Relaxed structures from a DFT study of interstitial S inside the layer in free-standing monolayer WSSe (Janus 2H)

They can include metastable forms and reference structures, such as a clean host or a free molecule. Learned potentials proposed many of the starting structures, and made any amorphous part.

A slab (S37Se36W36), relaxed in HSE06:
109
Lattice="19.3317 0 0 -9.6658 16.7417 0 0 0 19" pbc="T T F"
Se 6.428 1.851 7.732
Se 9.666 1.855 7.691
Se 12.904 1.851 7.732
Se 4.819 4.655 7.727
Se 8.05 4.653 7.691
Se 11.282 4.653 7.691
Se 14.513 4.655 7.727
Se -3.213 7.446 7.743
Se 3.214 7.446 7.743
Se 6.433 7.451 7.727
Se 9.666 7.459 7.732
Se 12.899 7.451 7.727
Se 0 13.011 7.743
Se -1.614 15.797 7.727
Se 1.614 15.797 7.727
Se 3.193 1.857 7.842
Se 16.14 1.857 7.843
Se -1.601 4.628 7.806
Se 1.602 4.628 7.806
Se 0 7.433 7.755
Se -1.618 10.235 7.755
Se 1.618 10.235 7.755
Se -4.848 10.251 7.806
Se 4.848 10.251 7.806
Se 8.043 10.258 7.842
Se 11.289 10.258 7.843
Se -3.246 13.024 7.806
Se 3.247 13.024 7.806
Se -4.85 15.788 7.842
Se 4.851 15.788 7.843
Se 0 1.821 7.927
Se -6.477 13.041 7.927
Se 6.478 13.041 7.927
Se 9.666 13.053 8.206
Se -8.082 15.796 8.205
Se 8.082 15.796 8.206
W 9.666 0.004 9.405
W 8.064 2.795 9.39
W 11.268 2.795 9.39
W -3.233 5.601 9.448
W 3.233 5.601 9.448
W 6.447 5.579 9.404
W 9.666 5.57 9.39
W 12.885 5.579 9.405
W -4.821 8.351 9.448
W -1.606 8.373 9.445
W 1.607 8.373 9.445
W 4.821 8.351 9.448
W 0 11.156 9.445
W -1.588 13.951 9.448
W 1.588 13.951 9.448
W 6.49 0 9.451
W 12.842 0 9.451
W 4.857 2.83 9.451
W 14.475 2.83 9.451
W 0 5.607 9.48
W 8.032 8.33 9.451
W 11.3 8.33 9.451
W -3.199 11.148 9.48
W 3.199 11.148 9.48
W 3.374 0.088 9.611
W 15.958 0.088 9.611
W -1.61 2.842 9.576
W 1.61 2.842 9.576
W 9.666 10.985 9.611
W -6.399 11.136 9.576
W 6.399 11.136 9.576
W -4.789 13.925 9.576
W 4.789 13.925 9.576
W 0 0.28 9.872
W -7.812 13.811 9.872
W 7.813 13.811 9.872
S 9.666 14.881 10.691
S 6.492 1.888 10.949
S 9.666 1.873 10.918
S 12.84 1.888 10.949
S 8.066 4.644 10.918
S 11.266 4.644 10.918
S 9.666 7.386 10.949
S -1.638 4.745 11.024
S 1.638 4.745 11.024
S 4.865 4.687 10.962
S 14.467 4.687 10.962
S -3.215 7.445 10.976
S 3.215 7.445 10.976
S 6.429 7.395 10.962
S 12.903 7.395 10.962
S 0 7.469 10.986
S -4.765 10.16 11.025
S -1.587 10.217 10.986
S 1.587 10.217 10.986
S 4.765 10.16 11.024
S -3.126 12.998 11.025
S 0 13.013 10.976
S 3.127 12.998 11.025
S -1.564 15.821 10.962
S 1.564 15.821 10.962
S 3.32 1.987 11.065
S 16.012 1.987 11.065
S 7.994 10.083 11.065
S 11.338 10.083 11.065
S -4.674 15.833 11.065
S 4.674 15.832 11.065
S 0 2.145 11.268
S 9.666 12.571 11.309
S -6.197 12.879 11.268
S 6.198 12.879 11.268
S -7.664 16.037 11.309
S 7.665 16.037 11.308

A slab (S37Se36W36, charge -1, net moment 1 μB), relaxed in HSE06:
109
Lattice="19.3317 0 0 -9.6658 16.7417 0 0 0 19" pbc="T T F"
Se 6.435 1.859 7.727
Se 9.675 1.864 7.693
Se 12.91 1.857 7.739
Se 4.81 4.65 7.717
Se 8.055 4.661 7.689
Se 11.284 4.667 7.701
Se 14.511 4.66 7.738
Se 3.197 7.436 7.731
Se 6.414 7.437 7.714
Se 9.666 7.477 7.738
Se 12.89 7.468 7.739
Se 1.61 10.231 7.746
Se 0.01 13.014 7.738
Se -1.602 15.804 7.725
Se 1.625 15.802 7.728
Se 3.191 1.855 7.839
Se -1.606 4.62 7.812
Se 1.591 4.618 7.803
Se -3.22 7.446 7.752
Se -0.01 7.426 7.752
Se -1.616 10.234 7.753
Se 4.827 10.244 7.795
Se 7.98 10.23 7.777
Se -4.838 10.253 7.798
Se -3.23 13.03 7.804
Se 3.252 13.024 7.801
Se -4.835 15.799 7.835
Se 4.86 15.786 7.847
Se -0.003 1.805 7.939
Se 16.142 1.851 7.853
Se 11.293 10.297 7.874
Se 6.487 13.037 7.93
Se -6.444 13.051 7.921
Se 9.689 13.011 8.232
Se -8.074 15.793 8.193
Se 8.095 15.777 8.218
W 6.5 0.011 9.446
W 9.675 0.01 9.403
W 4.855 2.833 9.443
W 8.068 2.804 9.387
W 11.273 2.804 9.395
W 3.224 5.594 9.439
W 6.434 5.571 9.395
W 9.661 5.583 9.392
W 12.886 5.59 9.414
W 4.801 8.34 9.434
W 7.992 8.337 9.441
W -1.606 8.373 9.445
W 1.598 8.368 9.437
W 0.003 11.156 9.439
W -1.572 13.956 9.443
W 1.596 13.952 9.444
W 12.85 0.002 9.454
W 14.479 2.832 9.459
W -3.232 5.599 9.456
W -0.004 5.601 9.48
W -4.821 8.363 9.456
W 11.3 8.351 9.461
W -3.192 11.145 9.479
W 3.188 11.143 9.472
W 3.38 0.09 9.604
W 15.966 0.08 9.618
W -1.608 2.836 9.584
W 1.609 2.836 9.576
W 9.531 10.892 9.604
W 6.383 11.113 9.565
W -6.333 11.184 9.582
W 4.792 13.918 9.574
W -4.763 13.951 9.574
W 0.01 0.261 9.885
W -7.757 13.846 9.865
W 7.827 13.79 9.876
S 9.694 14.848 10.702
S 6.495 1.897 10.943
S 9.669 1.88 10.918
S 8.06 4.653 10.914
S 11.262 4.657 10.921
S 9.648 7.406 10.943
S 12.843 1.89 10.954
S -1.636 4.741 11.03
S 1.635 4.74 11.022
S 4.856 4.684 10.956
S 14.467 4.691 10.971
S -3.213 7.448 10.979
S 3.203 7.437 10.967
S 6.403 7.383 10.951
S 12.898 7.413 10.973
S -0.002 7.465 10.984
S 4.745 10.149 11.013
S 11.336 10.146 11.035
S -4.744 10.168 11.039
S -1.58 10.218 10.985
S 1.582 10.212 10.98
S -3.106 13.004 11.018
S 0.009 13.014 10.971
S 3.129 12.991 11.02
S -1.555 15.827 10.957
S 1.57 15.822 10.961
S 3.324 1.988 11.06
S 16.016 1.981 11.072
S 7.911 10.042 11.11
S 4.681 15.825 11.067
S -4.663 15.85 11.063
S 0.004 2.135 11.272
S 9.633 12.531 11.274
S -6.159 12.915 11.275
S 6.198 12.863 11.26
S 7.683 16.027 11.311
S -7.662 16.052 11.309

A slab (S37Se36W36), relaxed in HSE06:
109
Lattice="19.3317 0 0 -9.6658 16.7417 0 0 0 19" pbc="T T F"
Se 6.429 1.847 7.732
Se 12.906 1.846 7.732
Se 9.668 1.85 7.691
Se 8.052 4.649 7.691
Se 11.283 4.649 7.691
Se 4.821 4.651 7.728
Se 14.515 4.651 7.727
Se -3.211 7.441 7.742
Se 3.216 7.441 7.743
Se 6.435 7.447 7.727
Se 12.901 7.446 7.727
Se 9.668 7.455 7.732
Se 0.002 13.007 7.742
Se -1.612 15.792 7.727
Se 1.616 15.792 7.727
Se 3.194 1.852 7.843
Se 16.141 1.853 7.843
Se -1.599 4.623 7.805
Se 1.604 4.623 7.806
Se 0.002 7.428 7.754
Se -4.846 10.246 7.806
Se -1.615 10.231 7.754
Se 1.62 10.231 7.755
Se 4.85 10.246 7.806
Se 8.045 10.254 7.842
Se 11.291 10.254 7.843
Se -3.244 13.02 7.806
Se 3.249 13.02 7.806
Se -4.849 15.783 7.843
Se 4.852 15.783 7.843
Se 0.002 1.817 7.928
Se -6.475 13.036 7.928
Se 6.48 13.036 7.928
Se 9.668 13.048 8.206
Se -8.08 15.791 8.206
Se 8.084 15.792 8.206
W 9.668 -0.001 9.404
W 8.066 2.791 9.39
W 11.27 2.791 9.39
W -3.231 5.596 9.447
W 3.235 5.597 9.448
W 6.449 5.574 9.405
W 9.668 5.566 9.39
W 12.887 5.574 9.404
W -4.819 8.347 9.447
W 4.823 8.347 9.448
W -1.604 8.369 9.444
W 1.609 8.369 9.444
W 0.002 11.151 9.444
W -1.586 13.946 9.448
W 1.59 13.946 9.448
W 4.858 2.826 9.451
W 14.477 2.826 9.451
W 0.002 5.602 9.48
W 8.034 8.326 9.451
W 11.302 8.326 9.45
W -3.197 11.143 9.48
W 3.201 11.144 9.48
W -3.174 16.738 9.451
W 3.177 16.738 9.451
W 3.376 0.084 9.611
W 15.959 0.084 9.611
W -1.608 2.838 9.576
W 1.612 2.838 9.577
W 9.668 10.981 9.611
W -6.396 11.131 9.576
W 6.401 11.132 9.577
W -4.786 13.92 9.576
W 4.791 13.92 9.576
W 0.002 0.276 9.872
W -7.81 13.807 9.872
W 7.815 13.807 9.872
S 9.668 14.877 10.69
S 6.494 1.884 10.949
S 9.668 1.868 10.918
S 12.842 1.884 10.949
S 8.068 4.64 10.919
S 11.268 4.64 10.918
S 9.668 7.381 10.949
S -1.636 4.741 11.024
S 1.64 4.741 11.025
S 4.867 4.682 10.963
S 14.469 4.682 10.962
S -3.212 7.44 10.975
S 3.217 7.441 10.976
S 6.431 7.391 10.963
S 12.906 7.391 10.962
S 0.002 7.464 10.986
S -4.762 10.155 11.024
S -1.584 10.213 10.986
S 1.589 10.213 10.986
S 4.767 10.156 11.025
S -3.124 12.993 11.024
S 0.002 13.009 10.975
S 3.128 12.993 11.025
S -1.562 15.817 10.962
S 1.566 15.817 10.962
S 3.322 1.983 11.066
S 16.014 1.983 11.065
S 7.996 10.079 11.066
S 11.341 10.078 11.066
S -4.672 15.828 11.066
S 4.676 15.828 11.066
S 0.002 2.14 11.268
S 9.669 12.566 11.308
S -6.195 12.874 11.268
S 6.2 12.875 11.268
S -7.662 16.032 11.309
S 7.667 16.032 11.308

A slab (S37Se36W36, charge -2), relaxed in HSE06:
109
Lattice="19.3317 0 0 -9.6658 16.7417 0 0 0 19" pbc="T T F"
Se 6.438 1.865 7.726
Se 9.679 1.872 7.696
Se 12.911 1.862 7.742
Se 4.801 4.642 7.713
Se 8.058 4.674 7.691
Se 11.283 4.685 7.706
Se 14.512 4.661 7.741
Se 3.186 7.425 7.727
Se 6.395 7.428 7.703
Se 9.659 7.505 7.749
Se 12.891 7.476 7.734
Se 1.611 10.224 7.745
Se 7.945 10.224 7.728
Se 0.018 13.013 7.736
Se -1.594 15.809 7.723
Se 1.631 15.804 7.728
Se 3.188 1.846 7.838
Se -1.606 4.607 7.815
Se 1.585 4.604 7.805
Se -3.218 7.44 7.755
Se -0.012 7.415 7.753
Se -4.813 10.247 7.778
Se -1.608 10.23 7.753
Se 4.819 10.235 7.79
Se -3.217 13.032 7.801
Se 3.256 13.021 7.799
Se -4.825 15.805 7.828
Se 4.863 15.783 7.847
Se -0.004 1.782 7.95
Se 16.144 1.842 7.855
Se 11.34 10.328 7.876
Se 6.491 13.03 7.93
Se -6.421 13.059 7.916
Se -8.075 15.773 8.189
Se 8.104 15.752 8.219
Se 9.694 12.926 8.263
W 6.506 0.016 9.443
W 9.68 0.012 9.402
W 4.849 2.829 9.441
W 8.069 2.812 9.386
W 11.275 2.816 9.396
W 3.217 5.584 9.437
W 6.421 5.564 9.393
W 9.659 5.599 9.394
W 12.89 5.598 9.417
W 4.788 8.326 9.429
W -1.6 8.367 9.445
W 1.594 8.36 9.436
W 7.928 8.372 9.438
W 0.011 11.155 9.438
W -1.56 13.959 9.439
W 1.601 13.951 9.442
W 12.854 0.004 9.454
W 14.483 2.829 9.461
W -3.228 5.593 9.458
W -0.006 5.591 9.482
W -4.817 8.365 9.455
W 11.336 8.383 9.465
W -3.183 11.14 9.478
W 3.187 11.137 9.471
W 3.381 0.081 9.599
W 15.973 0.068 9.616
W -1.609 2.823 9.587
W 1.607 2.822 9.578
W 9.491 10.753 9.597
W 6.378 11.1 9.561
W -6.268 11.205 9.575
W 4.792 13.916 9.574
W -4.747 13.965 9.57
W 0.014 0.231 9.895
W -7.738 13.835 9.86
W 7.829 13.768 9.875
S 9.703 14.805 10.705
S 6.496 1.902 10.939
S 9.671 1.886 10.915
S 8.059 4.663 10.911
S 11.261 4.673 10.921
S 9.633 7.443 10.925
S 12.844 1.894 10.953
S -1.635 4.729 11.033
S 1.632 4.727 11.022
S 4.847 4.675 10.956
S 14.47 4.689 10.973
S -3.21 7.444 10.977
S 3.194 7.427 10.966
S 6.378 7.374 10.953
S 12.906 7.421 10.983
S -0.002 7.456 10.985
S 4.737 10.137 11.01
S -4.719 10.163 11.049
S -1.57 10.215 10.982
S 1.583 10.206 10.979
S 11.376 10.195 11.017
S -3.093 13.006 11.011
S 0.016 13.014 10.968
S 3.132 12.987 11.019
S -1.549 15.831 10.954
S 1.575 15.823 10.958
S 3.323 1.976 11.058
S 16.017 1.968 11.074
S 4.686 15.822 11.066
S -4.656 15.86 11.06
S 7.865 10.029 11.157
S 9.629 12.465 11.217
S 0.004 2.115 11.273
S -6.133 12.93 11.274
S 6.198 12.854 11.26
S -7.663 16.042 11.306
S 7.693 16.01 11.309

A slab (S37Se36W36, charge +2), relaxed in rev-vdW-DF2:
109
Lattice="19.4273 0 0 -9.7137 16.8245 0 0 0 19" pbc="T T F"
Se 6.48 1.873 7.829
Se 9.712 1.874 7.817
Se 12.943 1.873 7.829
Se -0.002 1.987 7.783
Se -1.634 4.706 7.825
Se 1.63 4.706 7.825
Se 4.865 4.677 7.819
Se 8.097 4.671 7.817
Se 11.327 4.671 7.817
Se 14.559 4.677 7.819
Se -3.239 7.478 7.808
Se -0.002 7.485 7.806
Se 3.235 7.478 7.808
Se 6.475 7.467 7.819
Se 9.712 7.47 7.829
Se 12.948 7.467 7.819
Se -4.838 10.254 7.825
Se -1.614 10.278 7.806
Se 1.611 10.278 7.806
Se 4.834 10.254 7.825
Se -6.377 13.027 7.782
Se 6.373 13.027 7.782
Se -3.205 13.081 7.825
Se -0.002 13.084 7.808
Se 3.201 13.081 7.825
Se -1.613 15.896 7.819
Se 1.609 15.896 7.819
Se 3.247 1.889 7.851
Se 16.177 1.889 7.851
Se 8.081 10.262 7.851
Se 11.343 10.262 7.85
Se 9.712 13.004 7.924
Se -8.026 15.931 7.924
Se -4.836 15.889 7.85
Se 4.833 15.889 7.851
Se 8.023 15.93 7.924
W 9.712 0.007 9.538
W 8.1 2.808 9.539
W 11.324 2.808 9.539
W -0.002 5.634 9.536
W 3.25 5.626 9.537
W 6.48 5.604 9.538
W 9.712 5.6 9.539
W 12.943 5.604 9.538
W 16.173 5.626 9.537
W -1.618 8.414 9.527
W 1.614 8.414 9.527
W 4.846 8.391 9.537
W 14.577 8.391 9.537
W -3.217 11.203 9.536
W -0.002 11.213 9.527
W 3.213 11.203 9.536
W -1.598 14.024 9.537
W 1.594 14.024 9.537
W 3.319 0.047 9.596
W 6.499 0.003 9.551
W 12.924 0.003 9.551
W 16.105 0.047 9.596
W -0.002 0.345 9.625
W 4.87 2.825 9.551
W 14.553 2.825 9.551
W -1.617 2.86 9.564
W 1.613 2.86 9.564
W 8.082 8.389 9.551
W 11.341 8.389 9.551
W 9.712 11.121 9.596
W -6.428 11.192 9.564
W 6.424 11.192 9.564
W -7.799 13.848 9.624
W 7.795 13.848 9.625
W -4.813 13.989 9.563
W 4.809 13.989 9.564
S 9.712 14.956 9.72
S 3.26 1.928 11.11
S 6.491 1.879 11.088
S 9.712 1.873 11.084
S 12.932 1.879 11.088
S 16.164 1.928 11.11
S -1.635 4.733 11.089
S 1.631 4.733 11.089
S 4.866 4.691 11.088
S 8.097 4.671 11.084
S 11.327 4.671 11.084
S 14.558 4.691 11.088
S -3.231 7.483 11.081
S -0.002 7.494 11.077
S 3.227 7.483 11.081
S 6.464 7.459 11.088
S 9.712 7.457 11.088
S 12.96 7.459 11.088
S -4.814 10.24 11.088
S 4.81 10.24 11.089
S 8.054 10.232 11.111
S 11.37 10.232 11.11
S -1.606 10.274 11.077
S 1.603 10.274 11.077
S -3.181 13.068 11.088
S -0.002 13.076 11.081
S 3.177 13.068 11.089
S -4.796 15.881 11.11
S -1.6 15.89 11.088
S 1.597 15.89 11.088
S 4.792 15.881 11.11
S -0.002 2.075 11.218
S 9.712 12.924 11.188
S -6.301 12.983 11.217
S 6.297 12.983 11.217
S -7.956 15.97 11.188
S 7.952 15.97 11.188

A slab (S37Se36W36, charge +1, net moment 1 μB), relaxed in rev-vdW-DF2:
109
Lattice="19.4273 0 0 -9.7137 16.8245 0 0 0 19" pbc="T T F"
Se 6.467 1.867 7.739
Se 9.711 1.872 7.711
Se 12.956 1.867 7.739
Se 4.853 4.676 7.728
Se 8.093 4.675 7.711
Se 11.33 4.675 7.711
Se 14.569 4.675 7.728
Se -3.238 7.481 7.723
Se -0.003 7.477 7.727
Se 3.232 7.481 7.724
Se 6.472 7.48 7.728
Se 9.711 7.487 7.739
Se 12.95 7.48 7.728
Se -1.623 10.284 7.727
Se 1.618 10.284 7.727
Se -0.002 13.084 7.724
Se -1.621 15.89 7.728
Se 1.617 15.89 7.728
Se -0.002 1.9 7.818
Se 3.224 1.871 7.815
Se 16.198 1.871 7.815
Se -1.624 4.675 7.768
Se 1.619 4.675 7.768
Se -4.86 10.281 7.768
Se 4.855 10.281 7.768
Se 8.087 10.293 7.815
Se 11.336 10.293 7.815
Se -6.453 13.073 7.818
Se -3.239 13.089 7.768
Se 3.234 13.089 7.768
Se 6.448 13.072 7.818
Se -4.865 15.881 7.815
Se 4.86 15.882 7.815
Se 9.711 13.078 8.052
Se -8.089 15.896 8.052
Se 8.085 15.896 8.053
W 9.711 0.007 9.437
W 8.1 2.81 9.433
W 11.322 2.81 9.433
W 6.478 5.607 9.437
W 9.711 5.601 9.433
W 12.944 5.607 9.437
W -1.618 8.416 9.442
W 1.613 8.416 9.442
W -0.003 11.214 9.442
W 6.51 0.004 9.471
W 12.913 0.004 9.472
W 4.874 2.836 9.472
W 14.548 2.836 9.472
W -1.619 2.862 9.542
W 1.614 2.862 9.542
W -0.003 5.637 9.469
W 3.248 5.63 9.454
W 16.174 5.63 9.454
W 4.843 8.393 9.454
W 8.076 8.381 9.472
W 11.347 8.381 9.471
W 14.579 8.393 9.454
W -6.428 11.192 9.542
W -3.217 11.204 9.469
W 3.212 11.204 9.469
W 6.423 11.192 9.543
W -4.811 13.991 9.542
W -1.598 14.023 9.454
W 1.593 14.023 9.454
W 4.806 13.991 9.543
W 3.349 0.067 9.591
W 16.074 0.067 9.592
W 9.712 11.086 9.591
W -0.002 0.322 9.731
W -7.82 13.862 9.731
W 7.814 13.861 9.732
S 9.711 14.956 10.25
S 6.507 1.89 10.996
S 9.711 1.878 10.976
S 12.915 1.891 10.997
S 4.874 4.706 10.999
S 8.099 4.671 10.976
S 11.324 4.671 10.976
S 14.548 4.706 10.998
S -1.642 4.761 11.028
S 1.637 4.761 11.028
S 6.457 7.447 10.999
S 9.711 7.44 10.996
S 12.966 7.446 10.998
S -3.23 7.485 10.996
S -0.003 7.504 10.997
S 3.225 7.485 10.996
S -4.796 10.222 11.028
S 4.79 10.222 11.029
S -1.6 10.271 10.997
S 1.595 10.271 10.997
S -3.156 13.062 11.028
S -0.003 13.075 10.996
S 3.151 13.062 11.029
S -1.585 15.893 10.999
S 1.58 15.893 10.999
S 3.295 1.976 11.071
S 16.127 1.976 11.071
S 8.031 10.179 11.071
S 11.391 10.179 11.071
S -4.738 15.891 11.071
S 4.734 15.891 11.071
S -0.002 2.133 11.227
S -6.252 12.956 11.227
S 6.246 12.956 11.228
S 9.711 12.737 11.289
S -7.794 16.066 11.289
S 7.789 16.067 11.289

A slab (S37Se36W36), relaxed in rev-vdW-DF2:
109
Lattice="19.4273 0 0 -9.7137 16.8245 0 0 0 19" pbc="T T F"
Se 6.46 1.856 7.704
Se 9.715 1.861 7.662
Se 12.971 1.856 7.704
Se 4.843 4.675 7.7
Se 8.091 4.674 7.662
Se 11.339 4.674 7.662
Se 14.587 4.675 7.7
Se -3.228 7.48 7.716
Se 0.002 7.466 7.73
Se 3.231 7.48 7.716
Se 6.466 7.486 7.7
Se 9.715 7.495 7.704
Se 12.964 7.486 7.7
Se -1.625 10.283 7.73
Se 1.628 10.283 7.73
Se 0.002 13.073 7.716
Se -1.622 15.872 7.7
Se 1.625 15.872 7.7
Se 3.208 1.86 7.819
Se 16.222 1.86 7.82
Se -1.607 4.645 7.782
Se 1.61 4.645 7.782
Se -4.873 10.301 7.783
Se 4.876 10.301 7.783
Se 8.086 10.309 7.82
Se 11.345 10.309 7.82
Se -3.264 13.087 7.782
Se 3.267 13.087 7.783
Se -4.876 15.863 7.82
Se 4.88 15.863 7.82
Se 0.002 1.823 7.907
Se -6.512 13.105 7.907
Se 6.515 13.105 7.907
Se 9.715 13.115 8.193
Se -8.121 15.871 8.193
Se 8.125 15.871 8.193
W 6.525 -0.001 9.446
W 9.715 0.001 9.397
W 12.906 -0.001 9.446
W 4.883 2.841 9.446
W 8.106 2.807 9.382
W 11.325 2.806 9.382
W 14.547 2.841 9.446
W -3.248 5.626 9.443
W 3.251 5.626 9.443
W 6.481 5.603 9.397
W 9.715 5.595 9.382
W 12.95 5.603 9.398
W -4.843 8.389 9.443
W -1.613 8.412 9.44
W 1.617 8.412 9.44
W 4.846 8.389 9.443
W 8.074 8.368 9.446
W 11.357 8.368 9.446
W 0.002 11.209 9.44
W -1.594 14.017 9.443
W 1.597 14.017 9.443
W 0.002 5.63 9.477
W -3.215 11.201 9.478
W 3.218 11.201 9.478
W 3.397 0.088 9.614
W 16.034 0.088 9.614
W -1.617 2.851 9.577
W 1.62 2.851 9.577
W 9.715 11.032 9.614
W -6.431 11.189 9.577
W 6.434 11.189 9.577
W -4.812 13.992 9.577
W 4.815 13.992 9.577
W 0.002 0.281 9.879
W -7.847 13.876 9.878
W 7.851 13.876 9.879
S 9.715 14.952 10.718
S 9.715 1.879 10.926
S 8.107 4.664 10.926
S 11.323 4.664 10.926
S 6.527 1.895 10.959
S 12.904 1.895 10.959
S 4.892 4.708 10.972
S 14.539 4.708 10.972
S -1.646 4.767 11.037
S 1.649 4.767 11.037
S 6.462 7.427 10.972
S 9.715 7.417 10.959
S 12.969 7.427 10.972
S -3.229 7.479 10.987
S 0.002 7.503 10.997
S 3.232 7.479 10.987
S -4.786 10.206 11.037
S 4.789 10.206 11.037
S -1.593 10.265 10.997
S 1.596 10.265 10.997
S -3.139 13.06 11.037
S 0.002 13.075 10.987
S 3.142 13.06 11.037
S -1.569 15.897 10.972
S 1.572 15.897 10.972
S 3.34 2 11.081
S 16.091 2 11.081
S 8.03 10.125 11.081
S 11.4 10.125 11.081
S -4.689 15.907 11.081
S 4.693 15.907 11.081
S 0.002 2.153 11.288
S 9.716 12.613 11.338
S -6.226 12.94 11.288
S 6.23 12.94 11.288
S -7.686 16.122 11.338
S 7.69 16.122 11.338

A slab (S37Se36W36, charge -1, net moment 1 μB), relaxed in r2SCAN+rVV10:
109
Lattice="19.4011 0 0 -9.7005 16.8018 0 0 0 19" pbc="T T F"
Se 6.456 1.859 7.721
Se 9.708 1.862 7.685
Se 12.956 1.857 7.728
Se 4.832 4.666 7.71
Se 8.084 4.672 7.682
Se 11.326 4.675 7.688
Se 14.568 4.669 7.727
Se -3.226 7.467 7.743
Se -0.003 7.451 7.749
Se 3.217 7.463 7.728
Se 6.448 7.467 7.711
Se 9.704 7.492 7.726
Se 12.942 7.482 7.727
Se -1.622 10.267 7.749
Se 1.62 10.265 7.742
Se 0.007 13.055 7.733
Se -1.612 15.853 7.716
Se 1.629 15.852 7.72
Se 3.205 1.859 7.832
Se 16.201 1.855 7.842
Se -1.607 4.634 7.802
Se 1.603 4.635 7.798
Se -4.857 10.282 7.791
Se 4.856 10.28 7.791
Se 8.031 10.275 7.788
Se -3.247 13.07 7.797
Se 3.263 13.065 7.796
Se -4.857 15.847 7.828
Se 4.875 15.839 7.835
Se 0.001 1.815 7.923
Se 11.337 10.312 7.852
Se -6.476 13.085 7.909
Se 6.508 13.083 7.92
Se 9.718 13.059 8.212
Se 8.117 15.841 8.203
Se -8.098 15.851 8.176
W 6.521 0.002 9.443
W 9.706 0 9.4
W 4.874 2.841 9.441
W 8.097 2.806 9.383
W 11.314 2.808 9.389
W 3.244 5.613 9.439
W 6.462 5.589 9.394
W 9.701 5.595 9.387
W 12.933 5.598 9.407
W -4.836 8.385 9.45
W -1.61 8.398 9.443
W 1.611 8.399 9.438
W 4.829 8.371 9.435
W 8.039 8.369 9.439
W 0.006 11.193 9.439
W -1.583 14.001 9.441
W 1.6 13.997 9.443
W 3.195 16.799 9.449
W 14.53 2.835 9.453
W -3.24 5.614 9.45
W -0.001 5.616 9.479
W 11.344 8.368 9.453
W -3.21 11.179 9.477
W 3.206 11.178 9.472
W 3.392 0.085 9.602
W 16.016 0.077 9.614
W -1.61 2.843 9.578
W 1.615 2.842 9.573
W 9.615 10.948 9.603
W -6.378 11.202 9.574
W 6.418 11.16 9.565
W -4.794 13.988 9.57
W 4.811 13.969 9.572
W 0.014 0.263 9.873
W 7.856 13.845 9.868
W -7.803 13.89 9.858
S 9.723 14.91 10.705
S 6.518 1.897 10.943
S 9.704 1.879 10.915
S 8.093 4.662 10.913
S 11.305 4.665 10.92
S 9.691 7.421 10.944
S 12.889 1.891 10.952
S 4.879 4.698 10.959
S 14.522 4.7 10.968
S -1.64 4.752 11.03
S 1.646 4.753 11.022
S 6.44 7.412 10.953
S 12.949 7.427 10.968
S -3.224 7.468 10.978
S 0.002 7.488 10.985
S 3.223 7.463 10.971
S -4.772 10.196 11.034
S 1.592 10.247 10.984
S 4.775 10.187 11.017
S 11.383 10.153 11.046
S -1.587 10.251 10.985
S -3.127 13.045 11.018
S 3.144 13.036 11.021
S 0.006 13.057 10.973
S -1.564 15.877 10.959
S 1.575 15.875 10.96
S 3.335 1.992 11.06
S 16.076 1.987 11.069
S 7.969 10.09 11.096
S -4.683 15.894 11.062
S 4.695 15.878 11.069
S 0.006 2.131 11.271
S 9.677 12.575 11.288
S -6.206 12.949 11.269
S 6.232 12.918 11.262
S -7.683 16.108 11.316
S 7.699 16.09 11.318

A slab (S37Se36W36, charge -1, net moment 1 μB), relaxed in rev-vdW-DF2:
109
Lattice="19.4273 0 0 -9.7137 16.8245 0 0 0 19" pbc="T T F"
Se 6.461 1.859 7.703
Se 9.718 1.86 7.667
Se 12.972 1.859 7.707
Se 4.841 4.672 7.693
Se 8.091 4.677 7.666
Se 11.341 4.677 7.665
Se 14.59 4.674 7.7
Se -3.229 7.479 7.722
Se 0.001 7.462 7.735
Se 3.228 7.48 7.713
Se 6.465 7.488 7.695
Se 9.718 7.497 7.705
Se 12.962 7.489 7.701
Se -1.628 10.284 7.734
Se 1.627 10.282 7.725
Se 0.004 13.071 7.714
Se -1.624 15.871 7.692
Se 1.628 15.872 7.699
Se 3.208 1.86 7.815
Se 16.225 1.865 7.82
Se -1.612 4.644 7.777
Se 1.612 4.645 7.782
Se -4.871 10.295 7.773
Se 4.876 10.297 7.774
Se 8.067 10.302 7.793
Se 11.351 10.315 7.824
Se -3.259 13.089 7.777
Se 3.266 13.085 7.776
Se -4.872 15.862 7.811
Se 4.874 15.857 7.807
Se 0.004 1.822 7.902
Se -6.505 13.105 7.899
Se 6.516 13.107 7.902
Se 9.719 13.102 8.197
Se -8.119 15.87 8.172
Se 8.121 15.876 8.196
W 4.881 2.844 9.442
W 8.105 2.807 9.383
W 11.329 2.81 9.386
W 14.548 2.843 9.448
W -3.247 5.621 9.446
W 3.257 5.626 9.44
W 6.47 5.601 9.396
W 9.716 5.599 9.385
W 12.951 5.604 9.402
W -4.847 8.393 9.446
W -1.613 8.411 9.443
W 1.62 8.415 9.44
W 4.843 8.387 9.438
W 8.069 8.378 9.442
W 11.358 8.371 9.448
W 0.006 11.21 9.44
W -1.59 14.023 9.439
W 1.596 14.016 9.44
W -3.188 16.822 9.441
W -0.005 16.818 9.397
W 3.199 16.82 9.445
W -0.006 5.621 9.48
W -3.224 11.198 9.478
W 3.217 11.197 9.474
W 3.394 0.081 9.605
W 16.012 0.082 9.611
W 1.618 2.849 9.574
W -1.608 2.857 9.576
W 9.677 11 9.608
W -6.407 11.199 9.574
W 6.434 11.183 9.569
W -4.81 13.997 9.571
W 4.811 13.992 9.572
W 0.015 0.28 9.874
W -7.833 13.893 9.869
W 7.852 13.874 9.873
S 9.72 14.948 10.711
S 9.716 1.876 10.924
S 8.104 4.668 10.924
S 11.323 4.667 10.93
S 6.525 1.895 10.955
S 12.905 1.893 10.959
S 4.89 4.704 10.974
S 14.541 4.707 10.978
S -1.648 4.765 11.044
S 1.652 4.766 11.033
S 6.459 7.429 10.968
S 9.712 7.423 10.957
S 12.968 7.431 10.977
S -3.23 7.478 10.987
S 0.004 7.5 10.995
S 3.233 7.479 10.985
S -4.784 10.205 11.044
S 4.79 10.204 11.034
S -1.593 10.268 10.996
S 1.597 10.265 10.998
S -3.136 13.063 11.032
S 0.002 13.075 10.984
S 3.142 13.057 11.034
S -1.573 15.897 10.973
S 1.573 15.896 10.969
S 3.339 1.995 11.073
S 16.096 1.998 11.077
S 8.009 10.119 11.094
S 11.4 10.142 11.07
S -4.69 15.909 11.075
S 4.689 15.897 11.086
S 0.007 2.15 11.286
S 9.711 12.604 11.317
S 6.229 12.939 11.28
S -6.22 12.95 11.283
S -7.686 16.12 11.335
S 7.691 16.126 11.324
